Relaxed structures from a DFT study of gaseous Me2SO2; name: dimethyl sulfone

They can include metastable forms and fragments. An ion may have rearranged or come apart. Learned potentials proposed many of the starting structures.

The neutral form of the molecule with SMILES CS(C)(=O)=O (2 C, 6 H, 2 O and 1 S atoms, singlet), relaxed in ωB97X-D3(BJ):
11
pbc="F F F"
C 1.294 -0.249 0.554
S 0.016 0.758 -0.149
C -1.308 -0.386 -0.429
O 0.475 1.227 -1.428
O -0.412 1.694 0.856
H 0.943 -0.681 1.49
H 2.131 0.424 0.742
H 1.584 -1.018 -0.161
H -1.624 -0.816 0.52
H -0.982 -1.154 -1.13
H -2.118 0.2 -0.865

The cation of the molecule with SMILES CS(C)(=O)=O (2 C, 6 H, 2 O and 1 S atoms, charge +1, doublet), relaxed in ωB97X-D3(BJ):
11
pbc="F F F"
C 1.24 -0.573 0.604
S 0.216 0.634 -0.202
C -1.405 -0.029 -0.502
O 0.814 1.196 -1.352
O -0.113 1.551 1.008
H 0.707 -1.002 1.45
H 2.146 -0.046 0.912
H 1.472 -1.307 -0.172
H -1.79 -0.491 0.405
H -1.265 -0.743 -1.318
H -2.021 0.81 -0.833

The anion of the molecule with SMILES CS(C)(=O)=O (2 C, 6 H, 2 O and 1 S atoms, charge -1, doublet), relaxed in ωB97X-D3(BJ):
11
pbc="F F F"
C 0.681 -1.711 -1.618
S 0.581 1.435 1.317
C -0.985 0.53 1.016
O 1.407 0.942 0.163
O 0.126 2.851 1.142
H -0.366 -1.956 -1.752
H 1.425 -2.371 -2.048
H 0.972 -0.819 -1.067
H -1.722 0.828 1.767
H -0.799 -0.547 1.062
H -1.32 0.819 0.016

The neutral form of the molecule with SMILES C[S](=O)=O (1 C, 3 H, 2 O and 1 S atoms, doublet), relaxed in ωB97X-D3(BJ):
7
pbc="F F F"
C -0.769 -0.066 -0.008
S 0.987 0.071 -0.38
O 1.626 -1.126 0.132
O 1.41 1.393 0.041
H -1.124 -1.016 -0.403
H -0.853 -0.038 1.08
H -1.277 0.782 -0.463

The cation of the molecule with SMILES C[S](=O)=O (1 C, 3 H, 2 O and 1 S atoms, charge +1, singlet), relaxed in ωB97X-D3(BJ):
7
pbc="F F F"
C -0.794 -0.075 -0.057
S 0.965 0.095 0.039
O 1.671 -1.104 0.201
O 1.447 1.408 -0.032
H -0.988 -1.018 -0.571
H -1.13 -0.119 0.986
H -1.171 0.813 -0.566

The anion of the molecule with SMILES C[S](=O)=O (1 C, 3 H, 2 O and 1 S atoms, charge -1, singlet), relaxed in ωB97X-D3(BJ):
7
pbc="F F F"
C -0.752 -0.065 -0.011
S 1.002 0.061 -0.54
O 1.595 -1.111 0.184
O 1.381 1.378 0.067
H -1.163 -1.022 -0.346
H -0.745 -0.011 1.081
H -1.317 0.77 -0.434

The neutral form of the molecule with SMILES [CH2]S(C)(=O)=O (2 C, 5 H, 2 O and 1 S atoms, doublet), relaxed in ωB97X-D3(BJ):
10
pbc="F F F"
C -1.506 -0.312 0.116
S -0.135 0.7 -0.187
C 1.246 -0.362 0.12
O -0.132 1.747 0.797
O -0.129 1.031 -1.588
H -2.399 0.176 0.481
H -1.517 -1.329 -0.253
H 1.235 -0.677 1.162
H 1.205 -1.213 -0.559
H 2.132 0.239 -0.088

The cation of the molecule with SMILES [CH2]S(C)(=O)=O (2 C, 5 H, 2 O and 1 S atoms, charge +1, singlet), relaxed in ωB97X-D3(BJ):
10
pbc="F F F"
C -0.307 -0.479 0.283
S -1.158 0.721 -0.76
C 1.178 -0.198 0.385
O -0.367 1.746 -1.3
O -2.535 0.502 -0.92
H -0.871 -0.4 1.221
H -0.582 -1.428 -0.195
H 1.593 -0.973 1.034
H 1.671 -0.263 -0.585
H 1.378 0.773 0.837

The anion of the molecule with SMILES [CH2]S(C)(=O)=O (2 C, 5 H, 2 O and 1 S atoms, charge -1, singlet), relaxed in ωB97X-D3(BJ):
10
pbc="F F F"
C -1.503 -0.436 0.114
S -0.225 0.558 -0.237
C 1.3 -0.308 0.18
O -0.163 1.729 0.644
O -0.066 0.785 -1.677
H -2.092 -0.102 0.96
H -2.019 -0.804 -0.765
H 1.276 -0.549 1.243
H 1.347 -1.222 -0.412
H 2.144 0.347 -0.05
